Relaxed point defects in ZnS3Ge2 (Imm2)

Each is one defect in a periodic cell, named by the atoms that it adds and removes. Nearby atoms may have rearranged, and its site needn't be the most stable one. Unless it was free, the lattice is the bulk crystal's, which may come from another functional.

Ga in place of one Ge atom (GaGe17S27Zn9, charge +1), loosely relaxed in r2SCAN+rVV10:
54
Lattice="-10.7283 0 0 -5.3642 -7.946 -7.257 -5.3642 -7.946 7.257" pbc="T T T"
S -10.723 -7.995 -5.885
S -14.344 -7.982 -5.846
S -7.115 -7.982 -5.842
Ge -14.307 -5.639 -5.101
Ge -10.717 -5.648 -5.118
Ge -7.133 -5.637 -5.094
Ge -14.311 -10.308 -5.042
Ge -10.726 -10.316 -5.046
Ge -7.133 -10.306 -5.038
S -12.52 -10.04 -3.472
S -8.937 -10.05 -3.473
S -12.507 -5.866 -3.528
S -8.938 -5.867 -3.523
S -5.352 -5.794 -3.483
S -16.089 -10.036 -3.446
Zn -12.514 -7.938 -2.532
Zn -8.936 -7.947 -2.539
Zn -5.354 -7.91 -2.545
S -10.73 -2.095 -1.187
S -17.88 -13.861 -1.117
S -14.31 -13.857 -1.116
S -10.725 -13.841 -1.111
S -7.146 -7.963 -1.056
S -7.22 -2.119 -1.082
S -3.522 -2.122 -1.087
S -14.301 -7.956 -1.042
S -10.723 -7.952 -1.045
Ge -14.308 -10.293 -0.276
Ge -10.727 -10.286 -0.308
Ge -7.14 -10.288 -0.263
Ge -7.158 -5.653 -0.274
Ge -14.304 -5.634 -0.286
Ge -10.728 -5.632 -0.289
S -16.087 -10.057 1.335
S -12.51 -10.076 1.309
S -8.954 -10.088 1.32
S -12.517 -5.854 1.309
S -8.955 -5.857 1.317
S -5.365 -5.843 1.308
Zn -12.601 -7.966 2.164
Zn -8.865 -7.974 2.166
Zn -5.361 -7.94 2.225
S -10.734 -7.921 3.63
S -14.306 -7.95 3.735
S -7.153 -7.952 3.721
Ge -14.338 -10.258 4.453
Ge -7.122 -10.248 4.459
Ge -14.307 -5.635 4.553
Ge -10.726 -5.592 4.589
Ge -7.145 -5.649 4.561
Ga -10.735 -9.551 5.122
Zn -16.097 -7.983 7.117
Zn -12.57 -7.944 7.225
Zn -8.882 -7.945 7.217

Ga in place of one Ge atom (GaGe35S54Zn18, charge -1), relaxed in r2SCAN+rVV10:
108
Lattice="-1.7881 7.946 -12.095 1.7881 7.946 12.095 12.5164 7.946 -2.419" pbc="T T T"
Ge 8.932 13.563 -12.356
S 7.148 13.785 -10.754
S 10.717 13.769 -10.758
S 0.002 7.948 -10.709
S 10.723 17.922 -10.729
Ge -0.013 10.268 -9.906
Ge 3.576 10.257 -9.91
Zn 10.713 15.839 -9.774
S 1.778 10.024 -8.317
S 5.361 10.028 -8.319
S 8.93 15.862 -8.273
Ge 8.945 13.544 -7.497
Ge 5.374 13.563 -7.489
Ge 8.939 18.21 -7.527
Zn 1.773 7.928 -7.36
S -0.011 7.92 -5.857
S 3.562 7.941 -5.861
S 7.146 7.943 -5.864
S 3.627 13.787 -5.879
S 7.168 13.792 -5.897
S 10.731 13.792 -5.9
S 10.726 17.994 -5.921
Ge 0 5.603 -5.079
Ge 3.573 5.623 -5.07
Ge 10.731 10.238 -5.121
Ge -0.004 10.267 -5.109
Ge 3.575 10.263 -5.09
Ge 7.154 10.258 -5.1
Zn 7.164 15.895 -4.952
Zn 10.736 15.898 -4.956
S 1.78 5.848 -3.476
S 5.357 5.849 -3.475
S 5.364 10.046 -3.493
S 8.946 10.027 -3.509
S 1.778 10.052 -3.497
S 8.95 15.903 -3.455
S 5.383 15.896 -3.444
Ge 1.811 13.571 -2.678
Ge 5.38 13.576 -2.655
Ge 8.96 13.585 -2.664
Ge 5.378 18.209 -2.654
Ge 8.946 18.223 -2.669
Zn 8.945 7.936 -2.542
Zn 1.785 7.955 -2.536
Zn 5.364 7.95 -2.535
S -0.003 2.08 -1.09
S 0.006 13.795 -1.087
S 3.595 13.796 -1.055
S 7.169 13.793 -1.067
S 10.73 13.824 -1.069
S 7.166 17.98 -1.058
S 10.724 17.986 -1.07
S 7.155 7.942 -1.041
S 10.73 7.945 -1.036
S 0.002 7.954 -1.037
S 3.575 7.96 -1.041
Ge 3.565 5.64 -0.257
Ge 7.147 5.622 -0.255
Ge 0.005 5.634 -0.23
Ge 0.007 10.267 -0.234
Ge 3.58 10.275 -0.246
Ge 7.153 10.257 -0.242
Ge 10.739 10.265 -0.233
Zn 3.588 15.892 -0.107
Zn 7.177 15.882 -0.094
Zn 10.769 15.904 -0.049
S 5.361 5.839 1.336
S 1.798 5.865 1.348
S 1.801 10.034 1.354
S 5.364 10.019 1.354
S 8.941 10.023 1.353
S 5.371 15.889 1.393
S 8.943 15.872 1.416
S 12.523 15.911 1.441
Ga 12.528 13.333 2.057
Ge 12.521 18.207 2.143
Ge 8.96 13.531 2.24
Ge 1.782 13.565 2.162
Ge 5.361 13.567 2.183
Ge 8.957 18.188 2.18
Zn 5.348 7.921 2.322
Zn 8.938 7.929 2.312
Zn 1.76 7.945 2.367
S 3.583 7.923 3.831
S 7.151 7.935 3.808
S 10.654 13.699 3.844
S 3.555 13.784 3.768
S 7.107 13.784 3.794
S 10.729 17.943 3.771
Ge 3.57 10.243 4.593
Ge 7.15 10.26 4.586
Ge 3.568 5.586 4.663
Zn 10.71 15.816 4.683
Zn 7.143 15.881 4.736
S 1.796 10 6.187
S 5.374 10.035 6.189
S 8.945 10.044 6.178
S 12.519 15.872 6.187
S 1.872 5.757 6.266
Ge 8.931 13.565 6.992
Ge 12.523 13.566 6.976
Zn 1.812 7.876 7.102
Zn 5.381 7.942 7.152
S 3.59 7.946 8.647
S 10.729 13.794 8.585
Ge 3.589 10.252 9.423
S 5.373 10.044 11.035
Zn 1.792 7.938 11.977

Ga in place of one Ge atom (GaGe35S54Zn18, atomic moments summing to 0.6 μB), relaxed in r2SCAN+rVV10:
108
Lattice="-1.7881 7.946 -12.095 1.7881 7.946 12.095 12.5164 7.946 -2.419" pbc="T T T"
Ge 8.946 13.579 -12.355
S 7.154 13.804 -10.76
S 10.727 13.826 -10.757
S -0.001 7.957 -10.719
Ge 0.007 10.282 -9.941
Ge 3.58 10.269 -9.937
Zn 10.729 15.933 -9.814
S 5.367 10.044 -8.34
S 1.79 10.053 -8.338
S 8.947 15.897 -8.306
Ge 5.384 13.569 -7.521
Ge 8.951 13.574 -7.524
Ge 8.943 18.216 -7.52
Zn 1.786 7.956 -7.378
S 3.572 7.947 -5.877
S 7.146 7.94 -5.875
S -0.005 7.953 -5.885
S 3.601 13.801 -5.923
S 7.166 13.802 -5.922
S 10.733 13.8 -5.922
S 10.729 17.989 -5.919
Ge 0.001 5.629 -5.104
Ge 3.579 5.626 -5.094
Ge 0.001 10.272 -5.1
Ge 3.577 10.269 -5.097
Ge 7.152 10.264 -5.101
Ge 10.731 10.26 -5.116
Zn 7.162 15.895 -4.955
Zn 10.735 15.894 -4.957
S 1.785 5.857 -3.504
S 5.362 5.855 -3.491
S 1.787 10.045 -3.5
S 5.365 10.047 -3.499
S 8.946 10.044 -3.512
S 5.374 15.89 -3.455
S 8.948 15.891 -3.456
Ge 1.797 13.568 -2.673
Ge 5.366 13.569 -2.676
Ge 8.944 13.568 -2.678
Ge 5.367 18.215 -2.684
Ge 8.94 18.216 -2.684
Zn 1.791 7.95 -2.536
Zn 5.365 7.951 -2.535
Zn 8.945 7.953 -2.539
S -0.002 2.101 -1.094
S 0.001 13.804 -1.082
S 3.58 13.804 -1.075
S 7.153 13.798 -1.082
S 10.728 13.792 -1.075
S 7.151 17.994 -1.085
S 10.727 17.997 -1.088
S 0.003 7.945 -1.035
S 3.576 7.944 -1.036
S 7.156 7.949 -1.041
S 10.731 7.954 -1.041
Ge 0.004 5.624 -0.25
Ge 3.577 5.621 -0.256
Ge 7.157 5.626 -0.264
Ge 0.003 10.271 -0.266
Ge 3.582 10.269 -0.264
Ge 7.157 10.271 -0.262
Ge 10.729 10.278 -0.263
Zn 3.574 15.902 -0.122
Zn 7.143 15.897 -0.128
Zn 10.711 15.896 -0.141
S 1.79 5.85 1.347
S 5.369 5.853 1.336
S 5.368 10.048 1.334
S 1.791 10.053 1.333
S 8.942 10.053 1.337
S 12.519 10.099 1.337
S 12.517 15.919 1.337
S 5.361 15.895 1.377
S 8.933 15.89 1.366
Ge 8.912 13.567 2.144
Ge 1.781 13.582 2.158
Ge 5.35 13.572 2.156
Ge 8.943 18.207 2.153
Ge 12.516 18.23 2.16
Zn 1.807 7.953 2.285
Zn 5.376 7.95 2.293
Zn 8.945 7.955 2.295
Ga 12.518 13.758 2.342
S 3.587 7.944 3.789
S 7.16 7.947 3.795
S 3.567 13.806 3.757
S 7.132 13.8 3.753
S 10.666 13.757 3.779
S 10.727 17.97 3.75
Ge 3.608 5.622 4.568
Ge 3.581 10.262 4.572
Ge 7.155 10.268 4.578
Zn 7.146 15.894 4.717
Zn 10.713 15.875 4.714
S 1.851 5.815 6.2
S 1.79 10.025 6.166
S 5.365 10.042 6.174
S 8.943 10.043 6.176
S 12.519 15.878 6.196
Ge 8.939 13.565 7.006
Ge 12.52 13.564 6.997
Zn 1.811 7.934 7.138
Zn 5.377 7.947 7.14
S 3.59 7.944 8.643
S 10.732 13.802 8.597
Ge 3.581 10.27 9.407
S 5.364 10.051 11.01
Zn 1.789 7.955 11.973
